Relaxed structures from a DFT study of Hf(NEtMe)4 adsorbed on amorphous Al2O3 with 7.2 F per nm²

They can include metastable forms and reference structures, such as a clean host or a free molecule. Learned potentials proposed many of the starting structures, and made any amorphous part.

A slab (Al72C12F16H44HfN4O106), relaxed in r2SCAN+rVV10 with the first 104 atoms held:
255
Lattice="14.9465 0 0 -0.4733 14.8365 0 0 0 35" pbc="T T F"
H 10.179 3.767 5
H 2.469 11.185 5
H 1.038 0.044 5.199
H 8.275 7.462 5.199
H 3.041 3.541 5.731
H 10.277 10.959 5.731
O 0.355 0.411 5.761
O 10.582 3.503 5.829
O 7.592 7.829 5.761
O 2.872 10.921 5.829
H 12.92 3.476 6.071
H 5.21 10.895 6.071
O 3.419 3.941 6.52
O 10.655 11.36 6.52
H 5.532 0.909 6.611
H 12.769 8.327 6.611
O 12.959 4.206 6.703
H 6.51 6.627 6.696
O 5.249 11.624 6.703
H 13.746 14.045 6.696
O 0.907 3.279 6.923
O 9.609 5.759 6.856
O 8.144 10.697 6.923
O 1.899 13.177 6.856
O 2.869 1.349 7.008
O 5.553 1.782 7.013
O 10.105 8.767 7.008
O 12.79 9.2 7.013
O 9.796 0.95 7.106
Al 0.861 1.464 7.097
Al 9.611 2.621 7.104
O 7.967 3.343 7.13
Al 11.228 4.802 7.081
O 2.086 8.368 7.106
Al 8.097 8.883 7.097
Al 1.901 10.039 7.104
O 0.257 10.761 7.13
Al 3.518 12.22 7.081
O 6.423 5.827 7.281
O 13.659 13.245 7.281
Al 8.091 5.105 7.485
Al 0.382 12.523 7.485
Al 4.02 2.601 7.626
O 11.853 6.381 7.639
Al 11.257 10.019 7.626
O 4.143 13.8 7.639
O 14.057 1.818 7.656
O 6.348 9.236 7.656
Al 2.06 4.405 7.78
Al 10.14 7.227 7.85
Al 9.296 11.824 7.78
Al 2.43 14.646 7.85
Al 14.329 3.701 7.858
Al 6.62 11.12 7.858
O 3.364 5.818 8.201
O 10.601 13.236 8.201
Al 6.812 2.434 8.336
O 10.482 3.667 8.326
Al 14.049 9.853 8.336
O 2.772 11.086 8.326
Al 10.332 0.011 8.432
O 1.192 0.202 8.424
Al 2.622 7.429 8.432
O 8.428 7.62 8.424
O 5.396 3.583 8.509
O 0.506 5.039 8.528
Al 5.085 5.312 8.5
O 12.633 11.001 8.509
O 7.743 12.458 8.528
Al 12.322 12.73 8.5
O 2.82 3.28 8.972
O 10.057 10.698 8.972
Al 12.64 7.015 9.114
Al 4.93 14.433 9.114
O 6.635 0.832 9.174
Al 13.199 1.683 9.16
O 8.344 5.219 9.245
O 13.872 8.251 9.174
Al 5.489 9.102 9.16
O 0.634 12.637 9.245
O 11.574 0.961 9.329
O 3.864 8.38 9.329
O 13.266 3.426 9.36
O 5.556 10.844 9.36
O 3.74 0.205 9.503
O 10.977 7.623 9.503
O 8.234 2.634 9.619
O 0.524 10.053 9.619
Al 7.493 6.851 9.739
O 1.411 7.275 9.674
Al -0.216 14.27 9.739
O 8.648 14.694 9.674
Al 9.451 3.925 9.782
Al 1.741 11.344 9.782
O 5.783 6.028 9.955
O 13.02 13.446 9.955
O 13.334 5.786 10.122
O 5.624 13.205 10.122
Al 0.323 5.853 10.183
Al 7.559 13.271 10.183
O 14.385 0.993 10.252
O 6.675 8.411 10.252
Al 7.978 1.094 10.604
Al 0.268 8.512 10.604
Al 2.644 3.566 10.674
Al 12.522 4.332 10.681
Al 9.852 10.984 10.688
Al 4.835 11.748 10.699
O 3.07 11.822 10.837
O 10.741 4.402 10.889
Al 2.846 0.3 11.049
Al 10.117 7.731 11.044
Al 3.33 8.353 11.04
Al 11.04 0.927 11.05
O 1.094 4.439 11.194
O 8.537 6.926 11.224
O 8.314 11.867 11.229
O 0.769 14.399 11.266
O 9.537 1.709 11.536
O 2.784 2.012 11.481
O 1.825 9.112 11.511
O 9.957 9.418 11.479
O 3.971 4.298 11.637
O -0.034 7.115 11.648
O 7.216 14.529 11.64
O 12.372 1.966 11.684
Al 5.187 5.709 11.679
O 4.64 9.407 11.656
O 11.176 11.685 11.671
Al 12.421 13.082 11.679
Al 14.025 1.181 11.928
Al 6.273 8.665 11.907
O 3.702 6.897 11.989
O 10.935 14.301 11.988
O 11.173 6.799 12.112
O 3.468 14.25 12.117
O 5.445 1.993 12.249
O 13.874 12.131 12.229
O 6.684 4.791 12.287
O 12.583 9.339 12.307
O 12.689 4.525 12.501
O 4.974 11.946 12.506
O 6.19 7.085 12.593
F 1.438 12.415 12.602
Al 10.842 4.987 12.697
Al 7.789 6.265 12.744
Al 3.192 12.431 12.677
O 13.423 14.451 12.653
Al 3.788 2.887 12.902
Al 0.675 3.872 12.919
F 9.087 5.007 12.933
Al 10.94 10.241 12.945
Al 0.065 13.581 12.878
O 14.418 2.538 12.973
Al 6.436 3.235 13.039
O 6.68 9.974 12.964
Al 13.61 10.607 13.021
Al 7.884 11.289 12.992
Al 4.897 0.513 13.117
Al 12.084 7.874 13.217
Al 1.68 9.554 13.231
Al 9.4 2.129 13.281
Al 4.784 10.282 13.328
Al 12.502 2.8 13.358
Al 0.198 7.047 13.386
Al 7.407 14.371 13.371
O 10.754 3.215 13.473
O 0.027 9.734 13.538
O 3.014 10.619 13.458
O 2.095 3.185 13.646
O 7.793 2.452 13.651
Al 3.44 7.188 13.73
O 9.292 10.546 13.7
Al 10.649 14.569 13.726
O 0.041 5.28 13.768
O 9.462 0.356 13.851
O 1.781 7.8 13.862
O 7.265 12.676 13.882
O 5.729 14.572 13.933
F 5.042 3.717 14.015
O 8.669 7.197 14.045
O 13.474 7.154 14.03
O 1.089 14.781 14.026
O 3.799 1.46 14.086
Al 13.145 5.382 14.107
O 10.898 8.781 14.098
F 12.243 11.054 14.056
F 12.119 1.147 14.187
F 4.434 8.584 14.17
O 11.323 5.727 14.371
O 3.46 13.021 14.431
Al 2.103 1.574 14.528
F 0.202 12.689 14.537
Al 5.395 12.888 14.544
F 3.794 5.906 14.682
Al 9.208 8.891 14.668
F 11.011 13.309 14.704
F 13.036 3.754 14.853
F 5.249 11.096 14.866
Al 9.794 6.256 15.136
Al 1.834 13.519 15.124
F 9.025 4.973 15.84
F 8.06 9.413 15.766
H 2.348 10.583 15.934
H 0.589 10.764 15.944
H 7.388 0.088 15.968
F 1.446 1.88 16.025
F 9.969 7.626 16.148
F 2.734 14.611 16.288
H 5.745 0.511 16.39
C 1.503 10.98 16.503
N 5.677 13.27 16.474
H 13.943 13.488 16.455
H 7.734 12.722 16.582
H 6.632 11.36 16.668
N 1.691 12.423 16.711
C 6.106 14.7 16.674
H 4.768 10.353 16.862
C 6.77 12.39 16.984
H 13.878 11.831 17.051
C 14.177 12.849 17.304
H 1.462 10.458 17.463
Hf 3.691 13.018 17.51
H 3.639 9.341 17.74
C 0.699 12.938 17.703
C 4.439 10.087 17.87
H 0.941 13.985 17.906
H 6.039 8.647 17.998
C 7.09 0.235 18.056
H 7.278 1.31 18.068
H 6.825 12.414 18.074
H 13.568 13.174 18.15
H 2.925 0.922 18.151
H 7.556 14.574 18.295
N 3.889 11.277 18.523
C 5.603 9.438 18.611
H 0.847 12.385 18.641
H 6.365 0.014 18.835
H 6.387 10.166 18.821
C 3.352 0.713 19.132
N 3.544 14.241 19.101
H 4.113 1.488 19.313
H 5.281 8.997 19.554
H 2.56 10.097 19.661
C 3.252 10.942 19.786
H 1.526 0.029 20.086
H 1.741 1.782 20.078
C 2.261 0.83 20.191
H 2.682 11.789 20.168
H 4.88 13.094 20.266
C 4.216 13.955 20.363
H 3.979 10.656 20.555
H 4.821 14.814 20.683
H 2.663 0.79 21.204
H 3.507 13.739 21.17

A slab (Al72C12F16H44HfN4O106), relaxed in r2SCAN+rVV10 with the first 104 atoms held:
255
Lattice="14.9465 0 0 -0.4733 14.8365 0 0 0 35" pbc="T T F"
H 10.179 3.767 5
H 2.469 11.185 5
H 1.038 0.044 5.199
H 8.275 7.462 5.199
H 3.041 3.541 5.731
H 10.277 10.959 5.731
O 0.355 0.411 5.761
O 10.582 3.503 5.829
O 7.592 7.829 5.761
O 2.872 10.921 5.829
H 12.92 3.476 6.071
H 5.21 10.895 6.071
O 3.419 3.941 6.52
O 10.655 11.36 6.52
H 5.532 0.909 6.611
H 12.769 8.327 6.611
O 12.959 4.206 6.703
H 6.51 6.627 6.696
O 5.249 11.624 6.703
H 13.746 14.045 6.696
O 0.907 3.279 6.923
O 9.609 5.759 6.856
O 8.144 10.697 6.923
O 1.899 13.177 6.856
O 2.869 1.349 7.008
O 5.553 1.782 7.013
O 10.105 8.767 7.008
O 12.79 9.2 7.013
O 9.796 0.95 7.106
Al 0.861 1.464 7.097
Al 9.611 2.621 7.104
O 7.967 3.343 7.13
Al 11.228 4.802 7.081
O 2.086 8.368 7.106
Al 8.097 8.883 7.097
Al 1.901 10.039 7.104
O 0.257 10.761 7.13
Al 3.518 12.22 7.081
O 6.423 5.827 7.281
O 13.659 13.245 7.281
Al 8.091 5.105 7.485
Al 0.382 12.523 7.485
Al 4.02 2.601 7.626
O 11.853 6.381 7.639
Al 11.257 10.019 7.626
O 4.143 13.8 7.639
O 14.057 1.818 7.656
O 6.348 9.236 7.656
Al 2.06 4.405 7.78
Al 10.14 7.227 7.85
Al 9.296 11.824 7.78
Al 2.43 14.646 7.85
Al 14.329 3.701 7.858
Al 6.62 11.12 7.858
O 3.364 5.818 8.201
O 10.601 13.236 8.201
Al 6.812 2.434 8.336
O 10.482 3.667 8.326
Al 14.049 9.853 8.336
O 2.772 11.086 8.326
Al 10.332 0.011 8.432
O 1.192 0.202 8.424
Al 2.622 7.429 8.432
O 8.428 7.62 8.424
O 5.396 3.583 8.509
O 0.506 5.039 8.528
Al 5.085 5.312 8.5
O 12.633 11.001 8.509
O 7.743 12.458 8.528
Al 12.322 12.73 8.5
O 2.82 3.28 8.972
O 10.057 10.698 8.972
Al 12.64 7.015 9.114
Al 4.93 14.433 9.114
O 6.635 0.832 9.174
Al 13.199 1.683 9.16
O 8.344 5.219 9.245
O 13.872 8.251 9.174
Al 5.489 9.102 9.16
O 0.634 12.637 9.245
O 11.574 0.961 9.329
O 3.864 8.38 9.329
O 13.266 3.426 9.36
O 5.556 10.844 9.36
O 3.74 0.205 9.503
O 10.977 7.623 9.503
O 8.234 2.634 9.619
O 0.524 10.053 9.619
Al 7.493 6.851 9.739
O 1.411 7.275 9.674
Al -0.216 14.27 9.739
O 8.648 14.694 9.674
Al 9.451 3.925 9.782
Al 1.741 11.344 9.782
O 5.783 6.028 9.955
O 13.02 13.446 9.955
O 13.334 5.786 10.122
O 5.624 13.205 10.122
Al 0.323 5.853 10.183
Al 7.559 13.271 10.183
O 14.385 0.993 10.252
O 6.675 8.411 10.252
Al 7.978 1.094 10.604
Al 0.268 8.512 10.604
Al 2.641 3.565 10.68
Al 12.523 4.33 10.687
Al 9.87 10.998 10.687
Al 4.803 11.754 10.687
O 10.74 4.414 10.887
O 3.014 11.849 10.88
Al 11.028 0.951 11.041
Al 10.116 7.738 11.043
Al 3.326 8.347 11.046
Al 2.895 0.3 11.052
O 1.097 4.442 11.207
O 8.537 6.928 11.226
O 8.334 11.882 11.228
O 0.829 14.349 11.227
O 9.529 1.725 11.535
O 2.752 1.998 11.467
O 1.828 9.125 11.53
O 9.984 9.431 11.473
O 3.977 4.262 11.645
O 12.348 2.015 11.662
Al 5.174 5.688 11.683
O -0.03 7.119 11.651
O 4.634 9.397 11.663
O 11.209 11.699 11.665
Al 12.425 13.112 11.689
O 7.206 14.54 11.66
Al 13.985 1.246 11.906
Al 6.265 8.66 11.908
O 3.696 6.883 11.988
O 10.946 14.328 11.967
O 11.182 6.815 12.106
O 3.489 14.233 12.121
O 5.402 1.914 12.323
O 6.659 4.772 12.31
O 12.622 9.358 12.303
O 13.913 12.192 12.331
O 12.685 4.55 12.506
O 4.989 11.928 12.455
O 6.188 7.077 12.59
O 13.435 14.502 12.589
Al 10.845 5.009 12.694
Al 7.781 6.256 12.744
Al 3.23 12.443 12.727
Al 0.093 13.679 12.751
Al 3.734 2.8 12.919
F 9.086 5.009 12.925
Al 10.957 10.254 12.941
O 14.391 2.575 12.956
Al 6.389 3.203 13.04
Al 0.691 3.865 12.954
O 6.699 9.972 12.954
Al 13.631 10.617 13.048
Al 7.885 11.302 12.982
F 1.43 12.473 12.973
Al 4.894 0.423 13.244
Al 12.106 7.886 13.202
Al 9.396 2.155 13.282
Al 1.712 9.586 13.265
Al 4.813 10.311 13.329
Al 12.502 2.834 13.37
Al 0.221 7.045 13.389
Al 7.43 14.405 13.397
O 10.752 3.234 13.477
O 3.045 10.669 13.488
O 7.784 2.47 13.639
O 0.065 9.798 13.575
O 2.087 3.134 13.671
Al 3.458 7.196 13.734
O 9.303 10.562 13.683
Al 10.663 14.596 13.704
O 9.486 0.379 13.837
O 0.052 5.287 13.78
O 1.798 7.812 13.865
O 7.285 12.695 13.891
F 4.988 3.66 14.025
O 8.674 7.197 14.039
O 13.491 7.17 14.023
O 0.955 14.645 14.047
O 3.681 1.36 14.08
Al 13.155 5.4 14.112
O 10.911 8.79 14.075
F 12.249 11.051 14.061
O 5.822 14.653 14.112
F 12.139 1.163 14.167
F 4.443 8.6 14.158
O 11.328 5.746 14.368
O 3.655 13.212 14.424
Al 9.223 8.894 14.639
F 11.076 13.287 14.596
Al 1.992 1.489 14.655
F 3.839 5.919 14.684
Al 5.512 12.931 14.716
F 13.028 3.778 14.862
F 5.291 11.121 14.857
Al 9.803 6.268 15.135
Al 2.085 13.699 15.125
F 8.09 9.423 15.745
F 0.867 2.046 15.751
F 9.04 4.983 15.85
H 6.483 1.967 15.915
F 1.33 12.424 15.862
H 9.969 1.952 15.999
F 2.734 0.239 16.145
H 4.781 2.309 16.087
H 6.208 4.393 16.144
F 9.983 7.642 16.137
H 7.409 11.714 16.142
H 8.341 2.509 16.391
H 10.096 14.591 16.354
C 5.732 2.337 16.629
N 5.808 13.043 16.627
C 9.2 1.974 16.787
H 3.95 11.963 16.894
C 6.061 3.771 17.027
C 6.872 12.037 17.033
N 8.862 0.618 17.208
H 3.882 13.712 17.195
H 5.663 10.254 17.256
C 4.496 12.815 17.308
C 9.599 14.643 17.332
H 9.614 2.576 17.602
H 6.971 3.817 17.628
H 5.245 4.216 17.599
H 9.326 13.608 17.563
H 7.63 12.546 17.653
N 5.655 1.405 17.756
C 6.413 10.819 17.809
Hf 6.559 14.793 17.797
H 7.273 10.164 17.939
H 3.603 1.777 18.045
H 11.504 1.269 18.065
C 11.081 0.309 18.359
H 4.625 12.633 18.375
H 11.434 14.437 18.445
C 4.532 1.707 18.626
H 6.021 11.077 18.793
H 4.672 2.653 19.159
H 10.62 0.429 19.341
H 4.398 0.931 19.377
H 8.682 13.545 19.553
N 6.654 14.025 19.668
H 4.572 14.015 20.019
C 7.886 13.57 20.302
H 7.754 12.532 20.646
C 5.511 13.862 20.552
H 5.486 12.845 20.97
H 8.917 0.641 21.152
H 5.521 14.567 21.391
C 8.344 14.438 21.469
H 9.312 14.095 21.841
H 7.64 14.401 22.3

The free adsorbate (C12H32HfN4), relaxed in r2SCAN+rVV10:
49
C12H32HfN4
Hf -0.047 0.094 -0.141
C 2.138 -2.971 0.963
C 0.686 -2.709 0.576
N 0.122 -1.487 1.128
C -0.123 -1.548 2.552
H 2.767 -2.14 0.634
H 2.251 -3.079 2.043
H 2.505 -3.888 0.498
H 0.062 -3.569 0.869
H 0.622 -2.658 -0.521
H -0.608 -0.629 2.888
H -0.789 -2.387 2.805
H 0.794 -1.672 3.144
C -3.972 -0.956 -1.059
C -2.545 -1.409 -1.356
N -1.58 -0.325 -1.406
C -1.721 0.524 -2.576
H -4.352 -0.288 -1.833
H -4.01 -0.427 -0.104
H -4.645 -1.814 -1.004
H -2.226 -2.111 -0.579
H -2.534 -1.961 -2.31
H -1.674 -0.06 -3.508
H -0.906 1.257 -2.613
H -2.662 1.089 -2.586
C -2.404 2.697 2.111
C -1.489 2.75 0.89
N -0.413 1.78 0.918
C 0.625 2.063 1.892
H -1.861 2.918 3.031
H -2.847 1.704 2.207
H -3.21 3.427 2.02
H -2.086 2.567 -0.008
H -1.073 3.766 0.792
H 1.422 1.306 1.832
H 0.263 2.046 2.928
H 1.099 3.04 1.716
C 3.983 0.822 -0.527
C 2.669 1.325 -1.12
N 1.65 0.302 -1.274
C 1.951 -0.649 -2.328
H 4.702 1.638 -0.428
H 4.439 0.054 -1.155
H 3.814 0.39 0.463
H 2.873 1.794 -2.097
H 2.271 2.119 -0.48
H 2.795 -1.313 -2.091
H 2.193 -0.135 -3.271
H 1.083 -1.286 -2.524
